Relaxed surfaces of AgCu2SbS4 (I-42m)

Miller indices refer to the conventional cell with roughly a = 5.6 Å, c = 10.5 Å. A slab's termination, or an adsorbate's site, needn't be the most stable one. Unless it was free, the lattice is the bulk crystal's, which may come from another functional.

A (001) slab (3 Ag, 6 Cu, 12 S and 3 Sb atoms), relaxed in r2SCAN:
24
Lattice="5.5799 0 0 0 5.5799 0 0 0 30.4616" pbc="T T F"
Cu 0 2.79 8.304
S 1.59 1.391 8.354
S 3.989 4.189 8.354
Ag 0 0 9.793
Sb 2.79 2.79 9.888
S 4.137 1.44 11.371
S 1.443 4.14 11.371
Cu 0 2.79 12.547
Cu 2.79 0 12.557
S 1.34 1.342 13.738
S 4.24 4.238 13.738
Sb 0 0 15.231
Ag 2.79 2.79 15.231
S 4.24 1.342 16.724
S 1.34 4.238 16.724
Cu 2.79 0 17.904
Cu 0 2.79 17.915
S 1.443 1.44 19.09
S 4.137 4.14 19.09
Sb 2.79 2.79 20.573
Ag 0 0 20.669
S 3.989 1.391 22.108
S 1.59 4.189 22.108
Cu 0 2.79 22.157

A (001) slab (3 Ag, 6 Cu, 12 S and 3 Sb atoms), relaxed in r2SCAN with the first 8 atoms held:
24
Lattice="5.5799 0 0 0 5.5799 0 0 0 28.9658" pbc="T T F"
S 4.13 1.45 12.554
S 1.45 4.13 12.554
Cu 2.79 0 13.735
Cu 0 2.79 13.735
S 1.34 1.34 14.916
S 4.24 4.24 14.916
Sb 0 0 16.412
Ag 2.79 2.79 16.412
S 4.833 0.747 7.38
S 0.75 4.83 7.38
Cu 0.001 2.789 8.269
Cu 2.791 5.579 8.269
S 1.502 1.502 9.549
S 4.078 4.078 9.549
Ag 0 0 11.027
Sb 2.79 2.79 11.071
S 4.231 1.348 17.911
S 1.345 4.235 17.909
Cu 2.792 0.026 19.1
Cu 5.553 2.788 19.1
S 1.464 1.513 20.287
S 4.067 4.116 20.287
Ag 0.688 4.892 21.189
Sb 2.561 3.018 21.858

A (112) slab (4 Ag, 8 Cu, 16 S and 4 Sb atoms), relaxed in r2SCAN with the first 16 atoms held:
32
Lattice="6.6507 0 0 0 7.8911 0 0 0 24.8161" pbc="T T F"
Sb 4.31 0 10.376
Cu 0.985 1.973 10.376
Ag 4.31 3.946 10.376
Cu 0.985 5.918 10.376
S 1.981 0 11.015
S 1.89 3.946 11.139
S 5.514 1.896 11.264
S 5.514 5.996 11.264
Ag 1.969 0 13.552
Cu 5.295 1.973 13.552
Sb 1.969 3.946 13.552
Cu 5.295 5.918 13.552
S 6.291 3.946 14.191
S 6.2 0 14.315
S 3.173 2.05 14.44
S 3.173 5.841 14.44
Sb 0.198 3.946 6.817
S 4.548 3.946 7.738
Ag 0.096 0 7.755
Cu 3.426 2.063 7.804
Cu 3.426 5.828 7.804
S 4.272 0 7.912
S 1.228 2.127 8.09
S 1.228 5.764 8.09
Sb 6.283 0 16.741
Cu 3.009 2.011 16.794
Cu 3.009 5.88 16.794
Ag 6.052 3.946 16.853
S 3.959 0 17.408
S 0.805 1.922 17.477
S 3.743 3.946 17.539
S 0.805 5.969 17.477

A (102) slab (6 Ag, 12 Cu, 24 S and 6 Sb atoms), relaxed in r2SCAN:
48
Lattice="5.5799 0 0 0 15.4659 0 0 0 24.3606" pbc="T T F"
S 1.173 5.857 7.096
Sb 5.282 7.796 7.15
S 1.472 2.242 7.323
S 1.399 9.53 7.45
S 1.335 13.306 7.439
Ag 0.49 0.146 7.826
Cu 0.28 3.992 7.874
Cu 0.343 11.379 8.033
Cu 2.651 1.847 9.149
Ag 2.653 5.83 9.089
S 4.035 11.284 9.148
S 4.132 3.655 9.237
Cu 2.732 9.356 9.265
Sb 2.801 13.399 9.298
S 4.086 0.031 9.364
S 4.278 7.717 9.413
S 1.342 1.703 11.099
Sb 5.566 3.712 11.207
Cu 0.03 7.536 11.241
S 1.416 9.353 11.161
Ag 5.568 11.48 11.15
Cu 5.514 15.322 11.175
S 1.377 5.695 11.329
S 1.428 13.547 11.313
S 4.167 7.438 13.032
S 4.218 15.052 13.048
Cu 2.82 5.598 13.119
Ag 2.778 1.653 13.21
S 4.206 3.78 13.199
Sb 2.776 9.421 13.153
Cu 2.724 13.277 13.186
S 4.132 11.43 13.261
S 1.488 5.416 14.948
S 1.296 13.102 14.996
Cu 5.522 3.777 15.096
S 1.342 9.478 15.124
Sb 0.011 15.2 15.063
S 1.245 1.849 15.213
Cu 5.441 11.286 15.211
Ag 5.443 7.304 15.272
Cu 3.133 1.754 16.328
Cu 3.07 9.141 16.487
Ag 3.28 12.987 16.534
S 4.189 3.603 16.911
S 4.125 15.293 16.922
S 4.262 10.891 17.038
Sb 2.492 5.337 17.21
S 3.963 7.276 17.265

A (101) slab (6 Ag, 12 Cu, 24 S and 6 Sb atoms), relaxed in r2SCAN:
48
Lattice="5.5799 0 0 0 12.0744 0 0 0 29.2449" pbc="T T F"
S 4.192 4.24 7.813
S 1.591 9.968 7.853
Ag 0.044 11.705 8.147
Cu 2.954 2.939 9.025
S 3.874 0.852 9.121
S 1.479 6.583 9.056
Cu 0.373 8.506 9.096
Sb 5.527 4.849 9.618
Sb 2.836 10.775 9.758
S 4.114 8.726 10.244
S 1.159 2.854 10.276
Cu 5.417 1.04 10.852
Cu 2.724 7.006 10.915
S 1.374 11.549 11.546
S 4.283 5.492 11.589
Ag 2.825 3.504 12.074
Ag 0.025 9.502 12.14
S 4.178 1.449 12.761
S 1.45 7.504 12.776
Cu 0.029 5.83 13.424
Cu 2.704 11.87 13.393
S 1.366 4.105 14.102
S 4.087 10.159 14.088
Sb 0.005 2.171 14.599
Sb 2.795 8.205 14.646
S 4.156 6.271 15.143
S 1.297 0.217 15.157
Cu 2.819 4.546 15.821
Cu 5.494 10.581 15.852
S 4.24 2.872 16.469
S 1.388 8.927 16.484
Ag 2.815 0.874 17.104
Ag 0.035 6.871 17.171
S 1.493 4.884 17.656
S 4.164 10.901 17.699
Cu 5.514 3.369 18.33
Cu 2.628 9.336 18.393
S 1.324 1.65 19.001
S 3.949 7.522 18.969
Sb 0.046 11.675 19.487
Sb 2.737 5.527 19.627
Cu 3.163 1.869 20.149
S 1.084 9.523 20.124
S 4.269 3.792 20.189
Cu 0.164 7.437 20.22
Ag 2.834 10.745 21.098
S 4.381 0.407 21.392
S 1.402 6.136 21.432
